Relaxed crystal structures

K4Si23 (Pm-3n), relaxed in r2SCAN:
{"group": "Pm-3n", "cell": {"a": 10.294}, "sites": [["K", "2a", 0, 0, 0], ["K", "6c", 0.25, 0, 0.5], ["Si", "6d", 0.25, 0.5, 0], ["Si", "16i", 0.1849, 0.1849, 0.1849], ["Si", "24k", 0, 0.1186, 0.3066]]}

Ba4Au3Si20 (Pm-3n), relaxed in r2SCAN:
{"group": "Pm-3n", "cell": {"a": 10.456}, "sites": [["Ba", "2a", 0, 0, 0], ["Ba", "6c", 0.25, 0, 0.5], ["Au", "6d", 0.25, 0.5, 0], ["Si", "16i", 0.1837, 0.1837, 0.1837], ["Si", "24k", 0, 0.1172, 0.3049]]}

Mg5Pd10Si16 (F-43m), relaxed in r2SCAN:
{"group": "F-43m", "cell": {"a": 12.579}, "sites": [["Mg", "4a", 0, 0, 0], ["Mg", "16e", 0.3464, 0.3464, 0.3464], ["Pd", "16e", 0.1271, 0.1271, 0.1271], ["Pd", "24f", 0.2637, 0, 0], ["Si", "16e", 0.5717, 0.5717, 0.5717], ["Si", "48h", 0.1838, 0.1838, 0.955]]}

Mg5Pd6Ag4Si16 (F-43m), relaxed in r2SCAN:
{"group": "F-43m", "cell": {"a": 12.695}, "sites": [["Mg", "4a", 0, 0, 0], ["Mg", "16e", 0.3532, 0.3532, 0.3532], ["Ag", "16e", 0.1319, 0.1319, 0.1319], ["Pd", "24f", 0.2604, 0, 0], ["Si", "16e", 0.5718, 0.5718, 0.5718], ["Si", "48h", 0.185, 0.185, 0.9508]]}

Li4MgPd6Ag4Si16 (F-43m), relaxed in r2SCAN:
{"group": "F-43m", "cell": {"a": 12.472}, "sites": [["Mg", "4a", 0, 0, 0], ["Li", "16e", 0.3687, 0.3687, 0.3687], ["Ag", "16e", 0.1548, 0.1548, 0.1548], ["Pd", "24f", 0.2552, 0, 0], ["Si", "16e", 0.5722, 0.5722, 0.5722], ["Si", "48h", 0.1838, 0.1838, 0.9547]]}
